Relaxed crystal structures

LiMg2GaTe4 (I-42m), relaxed in r2SCAN+rVV10:
{"group": "I-42m", "cell": {"a": 6.414, "c": 12.288}, "sites": [["Ga", "2a", 0, 0, 0], ["Li", "2b", 0, 0, 0.5], ["Mg", "4d", 0, 0.5, 0.25], ["Te", "8i", 0.2402, 0.2402, 0.1193]]}

Li2MgSiTe4 (I-42m), relaxed in r2SCAN+rVV10:
{"group": "I-42m", "cell": {"a": 6.181, "c": 12.495}, "sites": [["Si", "2a", 0, 0, 0], ["Mg", "2b", 0, 0, 0.5], ["Li", "4d", 0, 0.5, 0.25], ["Te", "8i", 0.2288, 0.2288, 0.1231]]}

NaMg2GaTe4 (I-42m), relaxed in r2SCAN+rVV10:
{"group": "I-42m", "cell": {"a": 6.76, "c": 11.711}, "sites": [["Ga", "2a", 0, 0, 0], ["Na", "2b", 0, 0, 0.5], ["Mg", "4d", 0, 0.5, 0.25], ["Te", "8i", 0.2248, 0.2248, 0.1271]]}

NaMg2GaTe4 (I-4), relaxed in r2SCAN+rVV10:
{"group": "I-4", "cell": {"a": 6.405, "c": 13.095}, "sites": [["Na", "2a", 0, 0, 0], ["Mg", "2b", 0, 0, 0.5], ["Mg", "2c", 0, 0.5, 0.25], ["Ga", "2d", 0, 0.5, 0.75], ["Te", "8g", 0.2736, 0.2486, 0.134]]}

Li2MgSiTe4 (I-4), relaxed in r2SCAN+rVV10:
{"group": "I-4", "cell": {"a": 6.401, "c": 11.842}, "sites": [["Li", "2a", 0, 0, 0], ["Si", "2b", 0, 0, 0.5], ["Li", "2c", 0, 0.5, 0.25], ["Mg", "2d", 0, 0.5, 0.75], ["Te", "8g", 0.2658, 0.2752, 0.1202]]}

Li4MgSiTe4I2 (C222), relaxed in r2SCAN+rVV10:
{"group": "C222", "cell": {"a": 6.176, "b": 19.22, "c": 6.183}, "sites": [["Si", "2a", 0, 0, 0], ["Mg", "2c", 0.5, 0, 0.5], ["Li", "4g", 0, 0.3333, 0], ["Li", "4h", 0, 0.1627, 0.5], ["Te", "8l", 0.2313, 0.0797, 0.2287], ["I", "4k", 0.25, 0.25, 0.7391]]}
